Relaxed structures from a DFT study of the 180° domain wall on (11-20) in wurtzite Al0.750Sc0.250N

They can include metastable forms and reference structures, such as a clean host or a free molecule. Learned potentials proposed many of the starting structures, and made any amorphous part.

The alloy with the wall at one place (90 Al, 120 N and 30 Sc atoms), relaxed in r2SCAN+rVV10:
240
Lattice="10.0328 0 0 0 11.1432 0 -0.0219 2.7535 24.2043" pbc="T T T"
N 0.36 10.352 0.707
N 2.794 3.101 0.81
Sc 4.925 3.132 0.846
N 7.714 3.053 0.846
N 0.28 4.883 0.799
N 2.846 8.645 0.832
Al 9.864 8.565 0.792
Al 2.285 10.432 0.813
Sc 7.424 10.529 0.826
Al 9.72 3.104 0.887
Al 2.211 4.901 0.885
Al 7.296 4.893 0.851
N 5.387 5.122 0.862
Al 4.754 8.632 0.892
N 7.965 8.6 0.925
N 5.299 10.408 0.979
N 0.388 7.57 2.287
N 2.715 0.33 2.374
Sc 9.993 0.37 2.411
Al 2.266 2.226 2.404
N 7.953 5.647 2.435
Al 4.706 5.847 2.409
Al 9.821 5.77 2.41
Al 2.28 7.661 2.358
Al 4.685 11.396 2.446
N 7.954 0.449 2.467
N 5.367 1.999 2.546
Al 7.269 2.161 2.496
N 0.383 2.384 2.466
N 2.801 5.807 2.47
Sc 7.279 7.597 2.51
N 5.178 7.685 2.457
N 5.415 4.776 3.808
N 2.72 8.691 3.94
Al 4.761 3.011 4.006
N 2.849 3.063 4.017
Al 7.31 4.832 3.997
Al 2.223 4.864 4.049
Al 4.665 8.67 3.987
N 5.165 10.49 4.023
Al 2.296 10.568 4.031
N 7.884 3.048 4.072
Al 9.788 3.111 4.085
N 0.315 4.944 4.085
Sc 9.954 8.599 4.074
Sc 7.283 10.53 4.078
N 7.904 8.582 4.188
N 0.4 10.6 4.198
Sc 4.883 5.736 5.543
N 5.35 7.738 5.486
N 2.868 11.535 5.547
Al 2.26 2.18 5.621
N 5.348 2.172 5.599
N 7.78 5.809 5.629
Al 4.749 11.503 5.571
N 0.356 2.181 5.664
Al 7.269 2.186 5.654
N 2.805 5.624 5.671
Al 9.738 5.796 5.695
Sc 2.321 7.616 5.723
Al 7.286 7.674 5.673
Al 9.777 11.501 5.705
N 7.897 11.555 5.742
N 0.25 7.592 5.854
N 5.406 10.633 7.091
Al 4.754 3.04 7.189
N 7.893 3.091 7.187
Al 9.775 3.057 7.245
N 5.434 4.785 7.237
Al 7.309 4.876 7.246
Al 7.315 10.571 7.218
N 2.822 3.025 7.279
Al 2.198 4.843 7.287
N 0.283 4.878 7.282
N 7.736 8.638 7.301
Al 9.698 8.614 7.329
Sc 4.953 8.664 7.277
N 0.167 10.473 7.278
Sc 2.25 10.518 7.267
N 2.881 8.572 7.441
N 5.433 2.231 8.711
Al 7.314 2.208 8.748
N 0.281 2.121 8.832
N 7.841 5.841 8.811
N 7.817 11.512 8.771
Al 2.174 2.152 8.88
N 2.684 5.803 8.894
Sc 4.797 5.835 8.878
Al 9.768 5.841 8.855
N 0.295 7.685 8.887
Al 2.203 7.664 8.939
Al 7.309 7.653 8.914
Al 9.735 11.434 8.851
Sc 4.833 11.455 8.882
N 2.752 11.508 9.002
N 5.44 7.775 9.064
N 7.908 3.148 10.271
Sc 4.727 3.034 10.445
Al 9.796 3.081 10.411
Al 7.344 4.93 10.432
N 0.278 10.448 10.413
Sc 7.327 10.379 10.442
N 2.612 3.079 10.49
N 0.232 4.933 10.472
Al 2.128 4.923 10.496
N 5.469 4.905 10.534
N 7.951 8.411 10.482
N 2.781 8.606 10.522
Al 9.81 8.562 10.489
Al 2.216 10.473 10.492
Al 4.714 8.647 10.558
N 5.253 10.421 10.623
N 5.348 1.923 12.033
Sc 7.404 2.144 12.006
N 7.991 11.379 12.034
Al 9.832 11.375 12.01
N 0.202 2.139 12.088
Al 2.151 2.125 12.097
N 2.691 5.832 12.085
N 7.818 5.793 12.098
Al 9.742 5.832 12.084
N 0.33 7.636 12.064
Al 7.28 7.636 12.053
Al 2.206 7.68 12.102
N 5.392 7.878 12.129
Al 4.67 11.344 12.146
N 2.73 11.412 12.083
Sc 4.782 5.914 12.157
N 0.257 10.353 13.518
N 2.746 3.058 13.63
Al 2.189 4.857 13.646
N 7.923 8.49 13.56
Al 9.816 8.545 13.612
Al 2.18 10.452 13.621
Sc 4.892 3.01 13.706
Al 9.706 3.137 13.688
N 0.252 4.919 13.662
Al 7.273 4.92 13.721
N 2.785 8.64 13.662
Al 4.724 8.694 13.674
Sc 7.378 10.435 13.679
N 7.744 3.124 13.79
N 5.376 4.944 13.798
N 5.251 10.506 13.762
N 4.85 7.593 15.207
N 2.241 11.516 15.176
Al 2.84 2.136 15.3
Al 0.41 5.845 15.348
N 2.334 5.808 15.298
Al 2.884 7.593 15.282
N 9.981 7.678 15.334
Sc 0.156 11.447 15.294
Al 7.897 2.213 15.445
N 9.789 2.305 15.361
N 7.346 5.722 15.426
Al 5.426 5.822 15.408
Sc 7.885 7.656 15.404
Al 5.429 11.458 15.4
N 4.803 2.065 15.522
N 7.472 11.495 15.49
N 2.248 3.164 16.752
Al 0.382 3.143 16.893
Al 2.9 4.927 16.885
N 4.808 4.916 16.939
N 9.844 4.957 16.93
N 2.347 8.398 16.911
Sc 2.723 10.452 16.878
N 4.778 10.53 16.854
Al 5.422 3.118 16.961
N 7.341 3.111 16.996
Al 7.943 4.902 16.979
Al 0.431 8.518 16.975
Sc 5.315 8.582 16.952
Al 7.992 10.499 17.043
N 7.406 8.712 17.147
N 9.953 10.372 17.088
N 9.933 2.136 18.513
Sc 2.777 2.243 18.537
Al 7.967 2.188 18.535
Al 0.405 5.783 18.538
N 7.321 5.826 18.54
Al 2.851 7.568 18.541
N 7.429 11.541 18.476
N 4.836 2.363 18.551
N 2.31 5.73 18.567
Al 5.398 5.756 18.554
N 4.718 7.481 18.563
Al 7.974 7.635 18.612
N 9.895 7.627 18.583
Al 0.428 11.408 18.614
Sc 5.33 11.52 18.555
N 2.332 11.393 18.675
N 9.772 4.818 20.012
Al 5.431 3.093 20.148
N 7.354 3.072 20.117
Al 7.895 4.886 20.104
Al 0.427 8.636 20.138
N 2.342 8.635 20.05
Sc 7.915 10.479 20.148
Al 0.358 3.047 20.153
Al 2.919 4.882 20.2
N 4.862 4.916 20.19
Sc 5.349 8.515 20.205
N 7.435 8.451 20.212
Al 2.873 10.466 20.208
N 9.986 10.493 20.196
N 2.23 3.128 20.304
N 4.782 10.48 20.263
N 4.728 13.192 21.561
N 7.236 11.588 21.723
Al 2.858 13.239 21.733
Al 7.911 13.332 21.714
N 9.848 13.257 21.75
Sc 0.248 5.745 21.8
N 2.298 5.683 21.792
Al 5.479 5.814 21.773
N 7.459 5.791 21.766
Al 7.989 7.635 21.798
N 9.932 7.8 21.788
Al 0.435 11.409 21.795
N 2.337 11.394 21.82
Al 5.361 11.442 21.753
Sc 2.799 7.665 21.855
N 4.868 7.59 21.952
N 7.287 3.104 23.212
Al 0.43 2.99 23.342
Sc 5.178 2.981 23.327
N 4.796 4.942 23.251
Sc 7.791 10.451 23.34
N 9.9 10.469 23.318
N 2.433 3.013 23.379
Al 7.879 4.837 23.383
Al 2.891 4.873 23.366
N 7.369 8.449 23.353
Al 5.439 8.636 23.387
Al 0.392 8.686 23.401
Al 2.924 10.481 23.389
N 4.922 10.491 23.376
N 2.309 8.733 23.543
N 9.798 4.737 23.563
